Relaxed point defects in GeNiO6H6 (R-3)

Each is one defect in a periodic cell, named by the atoms that it adds and removes. Nearby atoms may have rearranged, and its site needn't be the most stable one. Unless it was free, the lattice is the bulk crystal's, which may come from another functional.

One O vacancy (Ge8H48Ni8O47), relaxed in r2SCAN+U:
111
Lattice="0 6.0928 8.5464 5.2765 3.0464 -8.5464 0 0 -25.6391" pbc="T T T"
O 4.604 4.593 -29.009
H 2.419 2.446 -27.749
H 5.091 7.475 -27.339
O 3.591 3.223 -26.556
H 3.676 2.428 -25.974
H 4.271 6.316 -25.729
O 4.279 5.484 -25.201
O 0.901 1.285 -24.558
O 2.656 3.595 -24.043
Ni 2.657 1.604 -23.538
H 1.931 3.951 -23.475
H 3.935 4.059 -23.069
O 3.523 7.141 -22.983
O 4.583 4.453 -22.438
O 1.62 2.077 -21.843
H 1.331 5.023 -21.718
H 3.336 5.339 -21.453
H 2.33 2.494 -21.3
H 5.009 7.443 -21.028
O 2.609 5.743 -20.927
O 4.273 7.779 -20.452
O 3.708 3.142 -20.323
O 0.862 3.566 -19.781
H 3.736 2.385 -19.688
H 4.367 6.378 -19.274
H 0.917 2.765 -19.21
Ni 2.65 4.566 -19.24
Ni 5.272 9.136 -19.219
H 1.552 6.745 -18.794
O 4.424 5.574 -18.71
O 1.578 5.986 -18.16
O 0.996 1.367 -18.015
O 2.673 3.389 -17.558
H 0.269 1.698 -17.43
Ge 0.012 6.097 -17.108
H 2.949 6.598 -17.149
H 1.966 3.801 -17.013
H 3.955 4.13 -16.769
O 3.658 7.025 -16.616
O 4.664 4.558 -16.235
O 0.728 4.683 -16.022
O 1.763 1.997 -15.495
H 1.328 5.105 -15.387
Ni 0.005 3.035 -14.958
Ni 5.271 3.061 -14.981
H 2.429 2.46 -14.932
H 5.066 7.46 -14.54
H 2.505 5.52 -14.177
O 4.39 7.822 -13.914
O 3.58 3.242 -13.79
O 0.977 3.656 -13.269
H 3.669 2.458 -13.194
Ge 2.626 4.601 -12.87
H 4.282 6.323 -12.93
H 1.007 2.826 -12.741
O 4.28 5.492 -12.402
H 1.579 6.701 -12.427
O 0.88 1.301 -11.769
O 1.68 5.919 -11.834
O 2.69 3.58 -11.26
H 0.211 1.658 -11.136
Ni 2.653 1.533 -10.707
H 1.968 3.923 -10.69
Ni 5.273 6.095 -10.705
H 2.849 6.679 -10.724
H 3.955 4.058 -10.256
O 3.519 7.139 -10.161
O 4.593 4.461 -9.617
O 0.66 4.544 -9.454
O 1.638 2.101 -9.026
H 1.317 5.01 -8.879
H 3.329 5.338 -8.638
Ge 2.64 7.615 -8.556
H 2.347 2.527 -8.495
Ge 0.006 3.025 -8.549
H 5.01 7.454 -8.226
O 2.606 5.741 -8.107
O 4.28 7.764 -7.634
O 3.734 3.153 -7.491
H 3.752 2.391 -6.862
O 0.863 3.562 -6.947
H 4.373 6.367 -6.467
H 0.909 2.761 -6.376
Ni 2.641 4.565 -6.423
H 1.545 6.744 -5.98
O 4.436 5.565 -5.897
O 1.566 5.981 -5.351
O 1.003 1.362 -5.202
O 2.676 3.394 -4.733
H 0.264 1.693 -4.629
H 2.965 6.631 -4.369
Ge 0.002 6.091 -4.288
H 1.948 3.8 -4.209
H 3.958 4.117 -3.951
O 3.68 7.057 -3.844
O 0.693 4.675 -3.235
O 1.755 1.996 -2.679
H 1.338 5.082 -2.607
H 3.346 5.219 -2.198
O 2.621 5.569 -1.63
O 4.422 7.826 -1.063
O 1.005 3.669 -0.471
Ge 2.641 4.585 -0.022
H 1.019 2.842 0.058
H 1.599 6.719 0.315
O 1.691 5.92 0.896
H 0.221 1.65 1.701
H 2.857 6.696 2.083
O 0.69 4.546 3.334
Ge 0.005 3.048 4.255
Ge 2.639 7.615 4.262
